Relaxed structures: R-3m TlSbTe2(10-11) on F-43m GaAs(110)

4 cells of TlSbTe2(10-11) on 6 of GaAs(110), with [01-1-1] along [1-10]; the film is strained by +0.7% and −3.8% in the plane and +0.7% along its normal. The learned potential PET-MAD placed the film on the substrate, for up to three pairs of terminations. DFT then relaxed up to 6 Å on each side of the interface, with the rest of the substrate held and the rest of the film rigid, and the same atoms of each slab alone.

The interface (72 As, 72 Ga, 24 Sb, 48 Te and 24 Tl atoms), relaxed in r2SCAN+rVV10:
240
Lattice="-7.9899 0 0 -3.9949 -16.9491 0 0 0 60.48" pbc="T T F"
As -7.998 -15.72 7.053
As -4.003 -15.72 7.053
As -7.998 -10.071 7.053
As -4.003 -10.071 7.053
As -7.998 -4.421 7.053
As -4.003 -4.421 7.053
Ga -9.995 -14.528 7.722
Ga -6 -14.528 7.722
Ga -9.995 -8.879 7.722
Ga -6 -8.879 7.722
Ga -6 -3.229 7.722
Ga -2.005 -3.229 7.722
Ga -7.991 -16.934 9.207
Ga -3.996 -16.934 9.207
Ga -7.991 -11.285 9.207
Ga -3.996 -11.285 9.207
Ga -7.991 -5.635 9.207
Ga -3.996 -5.635 9.207
As -9.99 -12.703 9.306
As -5.995 -12.703 9.306
As -5.995 -7.053 9.306
As -2 -7.053 9.306
As -5.995 -1.403 9.306
As -2 -1.403 9.306
As -7.991 -15.562 11.272
As -3.996 -15.562 11.272
Ga -9.988 -14.138 11.304
Ga -5.992 -14.138 11.304
As -7.991 -9.912 11.272
As -3.996 -9.912 11.272
Ga -9.988 -8.489 11.304
Ga -5.993 -8.489 11.304
As -7.991 -4.263 11.272
As -3.996 -4.263 11.272
Ga -5.992 -2.839 11.304
Ga -1.998 -2.839 11.304
As -9.987 -12.712 13.286
As -5.992 -12.712 13.286
Ga -7.99 -11.299 13.286
Ga -3.995 -11.299 13.286
As -5.992 -7.062 13.286
As -1.998 -7.062 13.286
Ga -7.99 -5.65 13.286
Ga -3.995 -5.65 13.286
As -5.992 -1.412 13.286
As -1.998 -1.412 13.286
Ga -3.995 0 13.286
Ga 0 0 13.286
As -7.99 -15.537 15.283
As -3.995 -15.537 15.283
Ga -9.987 -14.124 15.283
Ga -5.992 -14.124 15.283
As -7.99 -9.887 15.283
As -3.995 -9.887 15.283
Ga -5.992 -8.475 15.283
Ga -1.998 -8.475 15.283
As -7.99 -4.237 15.283
As -3.995 -4.237 15.283
Ga -5.992 -2.825 15.283
Ga -1.998 -2.825 15.283
As -9.987 -12.712 17.281
As -5.992 -12.712 17.281
Ga -7.99 -11.299 17.281
Ga -3.995 -11.299 17.281
As -5.992 -7.062 17.281
As -1.998 -7.062 17.281
Ga -7.99 -5.65 17.281
Ga -3.995 -5.65 17.281
As -5.992 -1.412 17.281
As -1.998 -1.412 17.281
Ga -3.995 0 17.281
Ga 0 0 17.281
As -7.99 -15.537 19.278
As -3.995 -15.537 19.278
Ga -9.987 -14.124 19.278
Ga -5.992 -14.124 19.278
As -7.99 -9.887 19.278
As -3.995 -9.887 19.278
Ga -5.992 -8.475 19.278
Ga -1.998 -8.475 19.278
As -7.99 -4.237 19.278
As -3.995 -4.237 19.278
Ga -5.992 -2.825 19.278
Ga -1.998 -2.825 19.278
As -9.987 -12.712 21.276
As -5.992 -12.712 21.276
Ga -7.99 -11.299 21.276
Ga -3.995 -11.299 21.276
As -5.992 -7.062 21.276
As -1.998 -7.062 21.276
Ga -7.99 -5.65 21.276
Ga -3.995 -5.65 21.276
As -5.992 -1.412 21.276
As -1.998 -1.412 21.276
Ga -3.995 0 21.276
Ga 0 0 21.276
As -7.99 -15.537 23.273
As -3.995 -15.537 23.273
Ga -9.987 -14.124 23.273
Ga -5.992 -14.124 23.273
As -7.99 -9.887 23.273
As -3.995 -9.887 23.273
Ga -5.992 -8.475 23.273
Ga -1.998 -8.475 23.273
As -7.99 -4.237 23.273
As -3.995 -4.237 23.273
Ga -5.992 -2.825 23.273
Ga -1.998 -2.825 23.273
Ga -3.976 -11.345 25.201
Ga -0.016 -0.056 25.218
As -9.981 -12.733 25.252
As -5.994 -12.698 25.259
Ga -8.001 -11.306 25.255
As -6.01 -7.04 25.277
As -1.992 -7.045 25.261
Ga -8.008 -5.605 25.318
Ga -3.991 -5.631 25.32
As -2.013 -1.458 25.327
As -5.988 -1.443 25.311
Ga -3.987 -0.008 25.264
As -3.947 -9.874 27.116
As -4.026 -15.515 27.15
As -7.981 -15.443 27.191
Ga -5.991 -8.601 27.167
Ga -10.012 -14.078 27.294
Ga -5.979 -14.041 27.302
As -8.029 -9.934 27.26
Ga -1.983 -8.405 27.286
Ga -5.988 -2.917 27.308
As -3.98 -4.286 27.406
As -8.042 -4.235 27.399
Ga -2.053 -2.761 27.448
Ga -4.019 -11.436 28.926
Ga -0.212 -0.194 28.927
As -5.878 -7.22 29.136
As -5.978 -1.22 29.118
Ga -7.89 -16.805 29.168
Ga -7.964 -11.489 29.157
Ga -7.949 -5.942 29.188
As -10.07 -12.792 29.376
As -1.994 -7.243 29.398
As -5.928 -12.82 29.452
Ga -3.897 -5.701 29.463
As -2.104 -1.486 29.617
Tl -11.513 -15.058 30.671
Tl -3.184 -9.491 30.933
Te -8.466 -15.256 31.271
Te -8.156 -10.283 31.517
Te -5.933 -2.215 31.522
Sb -6.186 -8.153 31.701
Te -7.331 -5.506 31.786
Sb -4.32 -4.82 32.084
Sb -3.473 -0.705 32.645
Sb -6.389 -13.089 32.687
Te -3.213 -7.338 33.259
Te -5.139 -15.696 33.444
Te -4.126 -11.529 33.477
Te -2.063 -3.295 33.547
Tl -10.395 -14.215 34.338
Tl -7.488 -1.7 34.44
Tl -9.41 -9.939 34.546
Tl -8.479 -6.031 34.657
Te -4.679 -0.136 35.214
Te -7.675 -12.779 35.32
Te -6.618 -8.625 35.325
Te -5.698 -4.34 35.443
Sb -6.289 -15.366 36.305
Sb -5.29 -11.129 36.305
Sb -4.291 -6.891 36.305
Sb -3.293 -2.654 36.305
Te -3.95 -13.722 37.313
Te -2.951 -9.485 37.313
Te -1.953 -5.247 37.313
Te -0.954 -1.01 37.313
Tl -10.234 -16.501 38.221
Tl -9.235 -12.264 38.221
Tl -8.236 -8.027 38.221
Tl -7.237 -3.789 38.221
Te -7.528 -15.039 39.129
Te -6.529 -10.802 39.129
Te -5.53 -6.565 39.129
Te -4.531 -2.328 39.129
Sb -5.19 -13.417 40.134
Sb -4.191 -9.18 40.134
Sb -3.192 -4.942 40.134
Sb -2.194 -0.705 40.134
Te -3.85 -16.01 41.142
Te -2.851 -11.773 41.142
Te -1.852 -7.535 41.142
Te -0.854 -3.298 41.142
Tl -9.135 -14.552 42.05
Tl -8.136 -10.315 42.05
Tl -7.137 -6.078 42.05
Tl -6.138 -1.84 42.05
Te -6.428 -13.09 42.958
Te -5.43 -8.853 42.958
Te -4.431 -4.616 42.958
Te -3.432 -0.379 42.958
Sb -5.089 -15.705 43.963
Sb -4.091 -11.468 43.963
Sb -3.092 -7.231 43.963
Sb -2.093 -2.993 43.963
Te -10.741 -14.061 44.971
Te -9.742 -9.824 44.971
Te -8.743 -5.587 44.971
Te -7.744 -1.349 44.971
Tl -9.034 -16.84 45.879
Tl -8.035 -12.603 45.879
Tl -7.037 -8.366 45.879
Tl -6.038 -4.129 45.879
Te -6.328 -15.379 46.787
Te -5.329 -11.141 46.787
Te -4.33 -6.904 46.787
Te -3.332 -2.667 46.787
Sb -3.99 -13.756 47.792
Sb -2.991 -9.519 47.792
Sb -1.993 -5.282 47.792
Sb -0.994 -1.044 47.792
Te -10.524 -16.297 48.812
Te -9.54 -12.071 48.775
Te -8.527 -7.822 48.812
Te -7.543 -3.597 48.775
Tl -7.72 -14.834 49.766
Tl -6.719 -10.636 49.808
Tl -5.722 -6.359 49.766
Tl -4.721 -2.161 49.808
Te -5.019 -13.317 50.612
Te -4.026 -9.098 50.628
Te -3.022 -4.842 50.612
Te -2.029 -0.624 50.628
Sb -10.588 -11.804 51.42
Sb -8.59 -3.329 51.42
Sb -11.331 -16.04 51.602
Sb -9.334 -7.565 51.602
Te -9.22 -14.258 52.591
Te -8.204 -9.988 52.645
Te -7.222 -5.783 52.591
Te -6.207 -1.513 52.645
Tl -7.514 -16.913 53.438
Tl -5.516 -8.438 53.438

The strained slab of R-3m TlSbTe2(10-11) alone (24 Sb, 48 Te and 24 Tl atoms), relaxed in r2SCAN+rVV10:
96
Lattice="-7.9899 0 0 -3.9949 -16.9491 0 0 0 35.84" pbc="T T F"
Tl -11.711 -16.428 6.584
Tl -9.715 -7.953 6.583
Te -9.05 -14.858 7.344
Te -7.053 -6.383 7.345
Te -8.066 -10.631 7.405
Te -6.069 -2.157 7.405
Sb -5.971 -8.825 8.407
Sb -3.974 -0.35 8.407
Sb -6.691 -13.057 8.577
Sb -4.694 -4.583 8.577
Te -5.312 -15.774 9.361
Te -4.297 -11.511 9.355
Te -3.315 -7.3 9.361
Te -2.3 -3.037 9.354
Tl -10.59 -14.23 10.124
Tl -8.593 -5.755 10.124
Tl -9.578 -10.027 10.196
Tl -7.58 -1.553 10.195
Te -7.761 -12.826 11.224
Te -6.777 -8.573 11.203
Te -5.763 -4.352 11.224
Te -4.78 -0.099 11.203
Sb -6.315 -15.37 12.183
Sb -5.316 -11.132 12.183
Sb -4.318 -6.895 12.183
Sb -3.319 -2.658 12.183
Te -3.977 -13.726 13.191
Te -2.978 -9.488 13.191
Te -1.979 -5.251 13.191
Te -0.98 -1.014 13.191
Tl -10.26 -16.505 14.099
Tl -9.261 -12.268 14.099
Tl -8.263 -8.031 14.099
Tl -7.264 -3.793 14.099
Te -7.554 -15.043 15.006
Te -6.555 -10.806 15.006
Te -5.556 -6.569 15.006
Te -4.558 -2.332 15.006
Sb -5.216 -13.421 16.012
Sb -4.217 -9.183 16.012
Sb -3.219 -4.946 16.012
Sb -2.22 -0.709 16.012
Te -3.876 -16.014 17.02
Te -2.877 -11.777 17.02
Te -1.879 -7.539 17.02
Te -0.88 -3.302 17.02
Tl -9.161 -14.556 17.928
Tl -8.162 -10.319 17.928
Tl -7.163 -6.082 17.928
Tl -6.165 -1.844 17.928
Te -6.455 -13.094 18.835
Te -5.456 -8.857 18.835
Te -4.457 -4.62 18.835
Te -3.459 -0.383 18.835
Sb -5.116 -15.709 19.841
Sb -4.117 -11.472 19.841
Sb -3.118 -7.234 19.841
Sb -2.119 -2.997 19.841
Te -10.767 -14.065 20.849
Te -9.768 -9.828 20.849
Te -8.769 -5.59 20.849
Te -7.771 -1.353 20.849
Tl -9.06 -16.844 21.757
Tl -8.062 -12.607 21.757
Tl -7.063 -8.37 21.757
Tl -6.064 -4.133 21.757
Te -6.354 -15.383 22.665
Te -5.356 -11.145 22.665
Te -4.357 -6.908 22.665
Te -3.358 -2.671 22.665
Sb -4.017 -13.76 23.67
Sb -3.018 -9.523 23.67
Sb -2.019 -5.285 23.67
Sb -1.02 -1.048 23.67
Te -10.55 -16.301 24.69
Te -9.566 -12.075 24.653
Te -8.553 -7.826 24.69
Te -7.569 -3.601 24.653
Tl -7.746 -14.837 25.644
Tl -5.749 -6.363 25.644
Tl -6.745 -10.639 25.686
Tl -4.748 -2.165 25.686
Te -5.045 -13.321 26.49
Te -4.052 -9.102 26.506
Te -3.048 -4.846 26.49
Te -2.055 -0.627 26.506
Sb -10.614 -11.808 27.298
Sb -8.616 -3.333 27.298
Sb -11.358 -16.044 27.48
Sb -9.36 -7.569 27.48
Te -9.246 -14.262 28.469
Te -8.23 -9.992 28.522
Te -7.249 -5.787 28.469
Te -6.233 -1.517 28.522
Tl -7.54 -16.917 29.316
Tl -5.543 -8.442 29.316

The interface (72 As, 72 Ga, 24 Sb, 48 Te and 24 Tl atoms), relaxed in r2SCAN+rVV10:
240
Lattice="-7.9899 0 0 -3.9949 -16.9491 0 0 0 60.48" pbc="T T F"
As -7.998 -15.72 6.823
As -4.003 -15.72 6.823
As -7.998 -10.071 6.823
As -4.003 -10.071 6.823
As -7.998 -4.421 6.823
As -4.003 -4.421 6.823
Ga -9.995 -14.528 7.492
Ga -6 -14.528 7.492
Ga -9.995 -8.879 7.492
Ga -6 -8.879 7.492
Ga -6 -3.229 7.492
Ga -2.005 -3.229 7.492
Ga -7.991 -16.934 8.976
Ga -3.996 -16.934 8.976
Ga -7.991 -11.285 8.976
Ga -3.996 -11.285 8.976
Ga -7.991 -5.635 8.976
Ga -3.996 -5.635 8.976
As -9.99 -12.703 9.076
As -5.995 -12.703 9.076
As -5.995 -7.053 9.076
As -2 -7.053 9.076
As -5.995 -1.403 9.076
As -2 -1.403 9.076
As -7.991 -15.562 11.042
As -3.996 -15.562 11.042
As -7.991 -9.912 11.042
As -3.996 -9.912 11.042
As -7.991 -4.263 11.042
As -3.996 -4.263 11.042
Ga -9.988 -14.138 11.074
Ga -5.992 -14.138 11.074
Ga -9.988 -8.489 11.074
Ga -5.993 -8.489 11.074
Ga -5.992 -2.839 11.074
Ga -1.998 -2.839 11.074
As -9.987 -12.712 13.056
As -5.992 -12.712 13.056
Ga -7.99 -11.299 13.056
Ga -3.995 -11.299 13.056
As -5.992 -7.062 13.056
As -1.998 -7.062 13.056
Ga -7.99 -5.65 13.056
Ga -3.995 -5.65 13.056
As -5.992 -1.412 13.056
As -1.998 -1.412 13.056
Ga -3.995 0 13.056
Ga 0 0 13.056
As -7.99 -15.537 15.053
As -3.995 -15.537 15.053
Ga -9.987 -14.124 15.053
Ga -5.992 -14.124 15.053
As -7.99 -9.887 15.053
As -3.995 -9.887 15.053
Ga -5.992 -8.475 15.053
Ga -1.998 -8.475 15.053
As -7.99 -4.237 15.053
As -3.995 -4.237 15.053
Ga -5.992 -2.825 15.053
Ga -1.998 -2.825 15.053
As -9.987 -12.712 17.05
As -5.992 -12.712 17.05
Ga -7.99 -11.299 17.05
Ga -3.995 -11.299 17.05
As -5.992 -7.062 17.05
As -1.998 -7.062 17.05
Ga -7.99 -5.65 17.05
Ga -3.995 -5.65 17.05
As -5.992 -1.412 17.05
As -1.998 -1.412 17.05
Ga -3.995 0 17.05
Ga 0 0 17.05
As -7.99 -15.537 19.048
As -3.995 -15.537 19.048
Ga -9.987 -14.124 19.048
Ga -5.992 -14.124 19.048
As -7.99 -9.887 19.048
As -3.995 -9.887 19.048
Ga -5.992 -8.475 19.048
Ga -1.998 -8.475 19.048
As -7.99 -4.237 19.048
As -3.995 -4.237 19.048
Ga -5.992 -2.825 19.048
Ga -1.998 -2.825 19.048
As -9.987 -12.712 21.046
As -5.992 -12.712 21.046
Ga -7.99 -11.299 21.046
Ga -3.995 -11.299 21.046
As -5.992 -7.062 21.046
As -1.998 -7.062 21.046
Ga -7.99 -5.65 21.046
Ga -3.995 -5.65 21.046
As -5.992 -1.412 21.046
As -1.998 -1.412 21.046
Ga -3.995 0 21.046
Ga 0 0 21.046
As -7.99 -15.537 23.043
As -3.995 -15.537 23.043
Ga -9.987 -14.124 23.043
Ga -5.992 -14.124 23.043
As -7.99 -9.887 23.043
As -3.995 -9.887 23.043
Ga -5.992 -8.475 23.043
Ga -1.998 -8.475 23.043
As -7.99 -4.237 23.043
As -3.995 -4.237 23.043
Ga -5.992 -2.825 23.043
Ga -1.998 -2.825 23.043
Ga -7.975 -16.934 25.036
Ga -3.999 -16.945 25.042
As -9.99 -12.697 25.045
Ga -7.972 -11.306 25.05
Ga -4.008 -11.311 25.018
As -1.984 -7.076 25.03
Ga -7.963 -5.673 25.02
Ga -3.995 -5.671 25.021
As -5.982 -1.394 25.032
As -5.987 -12.73 25.062
As -5.982 -7.108 25.091
As -1.991 -1.428 25.057
As -4.006 -15.505 27.023
As -8.013 -15.437 26.961
Ga -9.95 -8.564 26.971
As -7.928 -4.201 27.004
As -3.987 -4.19 27.002
Ga -10.024 -14.054 27.093
Ga -5.995 -14.065 27.146
As -7.973 -9.973 27.116
As -3.996 -9.914 27.057
Ga -6.006 -8.504 27.149
Ga -1.959 -2.818 27.094
Ga -5.971 -2.729 27.078
Ga -4.03 -5.987 28.577
Ga -7.819 -5.948 28.645
Ga -4.017 -11.721 28.683
Ga -7.902 -0.18 28.831
Ga -3.978 -0.016 28.804
As -1.923 -7.122 28.941
Ga -8.016 -11.519 29.068
As -1.994 -1.435 29.084
As -5.923 -1.518 29.177
As -10.021 -12.935 29.276
As -6 -12.906 29.323
As -5.922 -7.252 29.344
Te -7.7 -15.841 31.217
Tl -10.92 -15.47 31.151
Sb -2.285 -8.645 31.272
Te -8.017 -10.337 31.474
Tl -6.682 -3.678 31.557
Sb -3.45 -1.717 31.582
Te -9.171 -6.242 32.243
Tl -5.411 -12.415 32.904
Tl -6.294 -7.807 32.883
Te -1.029 -1.851 32.908
Te -10.717 -14.022 33.849
Te -3.657 -9.643 33.928
Te -5.494 -1.3 33.905
Te -4.633 -5.183 33.975
Sb -2.375 -6.891 34.895
Sb -8.39 -15.629 34.987
Sb -9.315 -11.257 34.999
Sb -3.076 -2.801 35.052
Te -7.91 -8.77 35.804
Te -6.897 -12.984 35.858
Te -8.811 -4.556 35.949
Te -1.879 -0.196 36.059
Tl -4.105 -14.478 36.802
Tl -5.104 -10.24 36.802
Tl -6.102 -6.003 36.802
Tl -7.101 -1.766 36.802
Te -9.389 -15.94 37.71
Te -10.387 -11.702 37.71
Te -3.396 -7.465 37.71
Te -4.395 -3.228 37.71
Sb -8.05 -13.325 38.715
Sb -9.048 -9.088 38.715
Sb -2.057 -4.85 38.715
Sb -3.056 -0.613 38.715
Te -5.711 -14.969 39.723
Te -6.71 -10.732 39.723
Te -7.708 -6.494 39.723
Te -0.717 -2.257 39.723
Tl -10.996 -16.427 40.631
Tl -4.005 -12.189 40.631
Tl -5.003 -7.952 40.631
Tl -6.002 -3.715 40.631
Te -9.288 -13.651 41.539
Te -2.297 -9.414 41.539
Te -3.296 -5.177 41.539
Te -4.295 -0.939 41.539
Sb -6.951 -15.274 42.544
Sb -7.949 -11.037 42.544
Sb -8.948 -6.799 42.544
Sb -1.957 -2.562 42.544
Te -4.612 -16.918 43.552
Te -5.611 -12.681 43.552
Te -6.609 -8.443 43.552
Te -7.608 -4.206 43.552
Tl -10.895 -14.138 44.461
Tl -3.904 -9.901 44.461
Tl -4.903 -5.664 44.461
Tl -5.902 -1.427 44.461
Te -8.189 -15.6 45.368
Te -9.188 -11.363 45.368
Te -2.197 -7.126 45.368
Te -3.196 -2.888 45.368
Sb -6.85 -12.986 46.373
Sb -7.849 -8.748 46.373
Sb -8.848 -4.511 46.373
Sb -1.857 -0.274 46.373
Te -4.511 -14.63 47.381
Te -5.51 -10.392 47.381
Te -6.509 -6.155 47.381
Te -7.508 -1.918 47.381
Tl -9.796 -16.087 48.29
Tl -2.805 -11.85 48.29
Tl -3.804 -7.613 48.29
Tl -4.803 -3.376 48.29
Te -9.055 -9.159 49.265
Te -3.063 -0.684 49.265
Te -8.033 -13.361 49.362
Te -2.041 -4.886 49.362
Sb -6.664 -10.851 50.234
Sb -0.672 -2.377 50.234
Sb -5.621 -14.915 50.281
Sb -7.618 -6.44 50.281
Te -4.229 -12.432 51.11
Te -6.227 -3.957 51.11
Te -11.163 -16.661 51.205
Te -5.171 -8.187 51.205
Tl -9.652 -13.86 52.28
Tl -2.326 -9.692 52.261
Tl -3.66 -5.385 52.28
Tl -4.323 -1.218 52.261
Te -6.705 -15.325 53.079
Te -7.493 -11.225 53.108
Te -8.703 -6.85 53.079
Te -1.501 -2.751 53.108
Sb -6.62 -8.626 53.647
Sb -0.627 -0.151 53.647

The strained slab of R-3m TlSbTe2(10-11) alone (24 Sb, 48 Te and 24 Tl atoms), relaxed in r2SCAN+rVV10:
96
Lattice="-7.9899 0 0 -3.9949 -16.9491 0 0 0 35.84" pbc="T T F"
Sb -2.249 -9.252 6.841
Sb -4.246 -0.779 6.841
Te -7.336 -15.144 7.368
Te -8.125 -11.008 7.407
Te -9.334 -6.668 7.368
Te -2.132 -2.535 7.407
Tl -4.529 -16.647 8.236
Tl -5.242 -12.478 8.246
Tl -6.527 -8.172 8.235
Tl -7.239 -4.004 8.247
Te -10.617 -13.909 9.341
Te -3.673 -9.665 9.271
Te -4.624 -5.434 9.341
Te -5.671 -1.19 9.271
Sb -9.23 -11.42 10.198
Sb -3.238 -2.945 10.198
Sb -8.219 -15.482 10.251
Sb -2.226 -7.008 10.251
Te -6.843 -12.972 11.107
Te -8.841 -4.498 11.107
Te -7.813 -8.739 11.214
Te -1.82 -0.264 11.215
Tl -4.067 -14.486 12.178
Tl -5.066 -10.249 12.178
Tl -6.064 -6.012 12.178
Tl -7.063 -1.774 12.178
Te -9.351 -15.948 13.085
Te -10.35 -11.711 13.085
Te -3.358 -7.474 13.085
Te -4.357 -3.236 13.085
Sb -8.012 -13.334 14.09
Sb -9.011 -9.096 14.09
Sb -2.019 -4.859 14.09
Sb -3.018 -0.622 14.09
Te -5.673 -14.977 15.098
Te -6.672 -10.74 15.098
Te -7.67 -6.503 15.098
Te -0.679 -2.266 15.098
Tl -10.958 -16.435 16.007
Tl -3.967 -12.198 16.007
Tl -4.965 -7.961 16.007
Tl -5.964 -3.723 16.007
Te -9.25 -13.66 16.914
Te -2.259 -9.422 16.914
Te -3.258 -5.185 16.914
Te -4.257 -0.948 16.914
Sb -6.913 -15.283 17.919
Sb -7.911 -11.045 17.919
Sb -8.91 -6.808 17.919
Sb -1.919 -2.571 17.919
Te -4.574 -16.926 18.928
Te -5.573 -12.689 18.928
Te -6.571 -8.452 18.928
Te -7.57 -4.215 18.928
Tl -10.857 -14.147 19.836
Tl -3.866 -9.91 19.836
Tl -4.865 -5.672 19.836
Tl -5.864 -1.435 19.836
Te -8.151 -15.609 20.743
Te -9.15 -11.371 20.743
Te -2.159 -7.134 20.743
Te -3.158 -2.897 20.743
Sb -6.812 -12.994 21.749
Sb -7.811 -8.757 21.749
Sb -8.81 -4.52 21.749
Sb -1.819 -0.282 21.749
Te -4.473 -14.638 22.757
Te -5.472 -10.401 22.757
Te -6.471 -6.164 22.757
Te -7.47 -1.926 22.757
Tl -9.758 -16.096 23.665
Tl -10.757 -11.859 23.665
Tl -3.766 -7.621 23.665
Tl -4.765 -3.384 23.665
Te -9.017 -9.167 24.64
Te -3.025 -0.693 24.64
Te -7.995 -13.37 24.737
Te -2.003 -4.895 24.737
Sb -6.626 -10.86 25.609
Sb -0.634 -2.385 25.609
Sb -5.583 -14.923 25.656
Sb -7.58 -6.449 25.656
Te -4.192 -12.44 26.485
Te -6.189 -3.966 26.485
Te -11.125 -16.67 26.581
Te -5.133 -8.195 26.581
Tl -2.288 -9.701 27.636
Tl -4.285 -1.226 27.636
Tl -9.614 -13.868 27.656
Tl -3.622 -5.394 27.656
Te -6.667 -15.333 28.455
Te -7.455 -11.234 28.483
Te -8.665 -6.859 28.455
Te -1.463 -2.759 28.483
Sb -6.582 -8.635 29.022
Sb -0.589 -0.16 29.022
